Relaxed structures: Fm-3m Ag(110) on I41/amd ScVO4(101)

8 cells of Ag(110) on 3 of ScVO4(101), with [1-10] along [1-1-1]; the film is strained by +1.6% and −3.2% in the plane and +0.9% along its normal. The learned potential PET-MAD placed the film on the substrate, for up to three pairs of terminations. DFT then relaxed up to 6 Å on each side of the interface, with the rest of the substrate held and the rest of the film rigid, and the same atoms of each slab alone.

The interface (Ag64O96Sc24V24), relaxed in r2SCAN+rVV10:
208
Lattice="5.6838 0 0 -0.7455 16.3206 0 0 0 43.2" pbc="T T F"
O 5.568 2.417 7.191
O 3.918 4.631 7.194
O 1.531 7.858 7.191
O -0.12 10.071 7.194
O 3.177 13.298 7.191
O 1.526 15.511 7.194
Sc 1.305 0.971 7.436
Sc 2.951 6.411 7.436
Sc 4.597 11.851 7.436
O 1.236 5.14 7.706
O 2.882 10.58 7.706
O 4.528 16.02 7.706
O 2.872 2.129 7.889
O 4.518 7.569 7.889
O 0.48 13.009 7.889
V 4.252 3.157 7.959
V 0.215 8.597 7.959
V 1.861 14.038 7.959
O 1.099 0.815 9.442
V 1.338 5.213 9.351
O 2.745 6.256 9.442
V 2.984 10.653 9.351
O 4.391 11.696 9.442
V 4.63 16.093 9.351
O 4.392 3.26 9.691
O 0.354 8.7 9.691
O 2 14.141 9.691
O 3.98 0.384 10.105
O 1.516 3.7 10.104
O -0.058 5.824 10.105
O 3.162 9.14 10.104
O 1.588 11.264 10.105
O 4.808 14.58 10.104
Sc 2.608 1.938 10.416
Sc 4.255 7.378 10.416
Sc 0.217 12.819 10.416
Sc 5.363 3.982 11.518
Sc 1.326 9.422 11.518
Sc 2.972 14.862 11.518
O 2.27 0.042 11.889
O 0.699 2.161 11.889
O 3.916 5.482 11.889
O 2.345 7.601 11.889
O -0.122 10.922 11.889
O 3.991 13.041 11.889
O 3.551 2.635 12.119
O 5.197 8.075 12.119
O 1.159 13.516 12.119
O 1.179 5.093 12.606
O 2.825 10.534 12.606
O 4.471 15.974 12.606
V 0.901 0.668 12.672
V 2.547 6.109 12.672
V 4.193 11.549 12.672
V 3.743 2.778 13.807
V -0.295 8.218 13.807
V 1.351 13.658 13.807
O 5.111 3.793 13.873
O 1.073 9.233 13.873
O 2.719 14.673 13.873
O 1.092 0.811 14.36
O 2.739 6.251 14.36
O 4.385 11.691 14.36
O 3.934 1.29 14.618
O 2.374 3.392 14.618
O -0.103 6.731 14.618
O 4.021 8.832 14.618
O 1.543 12.171 14.618
O -0.017 14.272 14.618
Sc 0.901 4.887 14.942
Sc 2.547 10.327 14.942
Sc 4.193 15.767 14.942
Sc 2.096 1.556 16.077
Sc 3.743 6.996 16.077
Sc -0.295 12.436 16.077
O 0.623 3.051 16.401
O 4.747 5.152 16.401
O 2.269 8.491 16.401
O 0.709 10.593 16.401
O 3.915 13.931 16.401
O 2.355 16.033 16.401
O 0.259 0.192 16.659
O 1.905 5.632 16.659
O 3.551 11.072 16.659
O 3.57 2.65 17.147
O 5.216 8.09 17.147
O 1.179 13.53 17.147
V 4.938 3.665 17.212
V 0.901 9.105 17.212
V 2.547 14.546 17.212
V 0.45 0.334 18.348
V 2.096 5.774 18.348
V 3.743 11.215 18.348
O 1.818 1.35 18.413
O 3.465 6.79 18.413
O 5.111 12.23 18.413
O 5.107 3.784 18.912
O 1.062 9.23 18.91
O 2.689 14.656 18.921
O 4.746 0.939 19.124
O 2.293 4.284 19.138
O 0.714 6.37 19.149
O 3.911 9.713 19.136
O 2.364 11.834 19.129
O -0.124 15.15 19.129
Sc 3.324 2.462 19.534
Sc 4.931 7.89 19.486
Sc 0.933 13.343 19.547
Sc 3.701 15.406 20.527
Sc 0.429 4.535 20.555
Sc 2.053 9.96 20.584
O 1.502 2.747 20.936
O 3.079 8.143 20.93
O 0.662 11.528 20.939
O 3.073 0.626 20.957
O 4.685 6.036 20.984
O 4.793 13.658 20.999
O 0.192 8.618 21.238
O 4.378 3.227 21.292
O 1.969 14.114 21.349
O 0.239 0.179 21.582
O 3.563 11.095 21.564
V 1.648 1.22 21.69
O 1.897 5.612 21.66
V 3.287 6.656 21.739
V 4.955 12.124 21.726
V 0.362 8.73 22.939
V 4.465 3.291 23.021
O 1.753 9.749 22.98
V 2.012 14.152 23.091
O 1.731 1.31 23.338
O 0.165 4.256 23.319
O 3.387 6.785 23.411
O 5.056 12.137 23.394
O 3.338 15.181 23.428
Sc 0.002 0.05 23.634
Sc 3.307 10.847 23.618
O 4.654 1.785 23.749
O 0.65 7.241 23.718
O 4.706 9.389 23.733
O 3.1 4.005 23.761
Sc 1.702 5.484 23.765
O 2.278 12.621 23.811
O 0.633 14.844 23.805
Ag 3.394 7.701 25.816
Ag 0.263 11.919 25.85
Ag 0.661 3.587 26.013
Ag 3.501 3.604 26.032
Ag 0.543 7.693 26.01
Ag 3.07 15.78 26.047
Ag 3.112 11.943 26.167
Ag 0.254 15.771 26.177
Ag 4.679 9.79 27.227
Ag 2.035 5.679 27.273
Ag 4.871 5.673 27.34
Ag 1.847 9.774 27.262
Ag 5.079 1.547 27.359
Ag 2.24 1.568 27.4
Ag 1.665 13.821 27.528
Ag 4.532 13.828 27.508
Ag 3.367 7.733 28.733
Ag 0.717 3.645 28.835
Ag 3.566 3.64 28.832
Ag 0.518 7.742 28.8
Ag 0.351 11.725 28.808
Ag 3.197 11.744 28.925
Ag 0.157 15.897 28.949
Ag 2.993 15.884 28.894
Ag 2.046 5.7 30.25
Ag 2.232 1.624 30.314
Ag 5.068 1.619 30.301
Ag 4.883 5.696 30.277
Ag 1.863 9.717 30.284
Ag 4.705 9.719 30.276
Ag 1.671 13.809 30.339
Ag 4.521 13.816 30.334
Ag 0.719 3.632 31.761
Ag 3.561 3.632 31.761
Ag 0.532 7.712 31.761
Ag 3.374 7.712 31.761
Ag 0.346 11.792 31.761
Ag 3.188 11.792 31.761
Ag 0.16 15.872 31.761
Ag 3.002 15.872 31.761
Ag 2.238 1.59 33.201
Ag 5.08 1.59 33.201
Ag 2.052 5.67 33.201
Ag 4.894 5.67 33.201
Ag 1.865 9.75 33.201
Ag 4.707 9.75 33.201
Ag 1.679 13.83 33.201
Ag 4.521 13.83 33.201
Ag 0.723 3.631 34.7
Ag 3.565 3.631 34.7
Ag 0.536 7.711 34.7
Ag 3.378 7.711 34.7
Ag 0.35 11.791 34.7
Ag 3.192 11.791 34.7
Ag 0.164 15.871 34.7
Ag 3.006 15.871 34.7
Ag 2.234 1.59 36.046
Ag 5.076 1.59 36.046
Ag 2.048 5.67 36.046
Ag 4.89 5.67 36.046
Ag 1.861 9.751 36.046
Ag 4.703 9.751 36.046
Ag 1.675 13.831 36.046
Ag 4.517 13.831 36.046

The strained slab of Fm-3m Ag(110) alone (Ag64), relaxed in r2SCAN+rVV10:
64
Lattice="5.6838 0 0 -0.7455 16.3206 0 0 0 23.04" pbc="T T F"
Ag 0.731 3.646 6.503
Ag 3.573 3.647 6.503
Ag 0.549 7.719 6.504
Ag 3.39 7.717 6.504
Ag 0.357 11.813 6.503
Ag 3.199 11.813 6.505
Ag 0.172 15.882 6.505
Ag 3.013 15.882 6.505
Ag 2.246 1.605 7.848
Ag 5.088 1.604 7.848
Ag 1.875 9.764 7.847
Ag 4.716 9.764 7.84
Ag 2.062 5.683 7.855
Ag 4.905 5.684 7.854
Ag 1.688 13.846 7.858
Ag 4.53 13.846 7.858
Ag 0.73 3.643 9.358
Ag 3.572 3.642 9.358
Ag 0.542 7.725 9.356
Ag 3.384 7.728 9.355
Ag 0.36 11.799 9.357
Ag 3.203 11.8 9.359
Ag 0.17 15.888 9.359
Ag 3.012 15.888 9.358
Ag 2.242 1.604 10.794
Ag 5.084 1.604 10.794
Ag 2.057 5.685 10.792
Ag 4.898 5.684 10.793
Ag 1.869 9.763 10.793
Ag 4.712 9.763 10.793
Ag 1.681 13.845 10.792
Ag 4.523 13.846 10.794
Ag 0.725 3.643 12.253
Ag 3.567 3.643 12.253
Ag 0.538 7.723 12.253
Ag 3.38 7.723 12.253
Ag 0.352 11.804 12.253
Ag 3.194 11.804 12.253
Ag 0.166 15.884 12.253
Ag 3.007 15.884 12.253
Ag 2.244 1.601 13.692
Ag 5.086 1.601 13.692
Ag 2.058 5.681 13.692
Ag 4.9 5.681 13.692
Ag 1.871 9.762 13.692
Ag 4.713 9.762 13.692
Ag 1.685 13.842 13.692
Ag 4.527 13.842 13.692
Ag 0.729 3.642 15.192
Ag 3.571 3.642 15.192
Ag 0.542 7.722 15.192
Ag 3.384 7.722 15.192
Ag 0.356 11.803 15.192
Ag 3.198 11.803 15.192
Ag 0.17 15.883 15.192
Ag 3.012 15.883 15.192
Ag 2.24 1.602 16.537
Ag 5.082 1.602 16.537
Ag 2.054 5.682 16.537
Ag 4.896 5.682 16.537
Ag 1.867 9.762 16.537
Ag 4.709 9.762 16.537
Ag 1.681 13.842 16.537
Ag 4.523 13.842 16.537
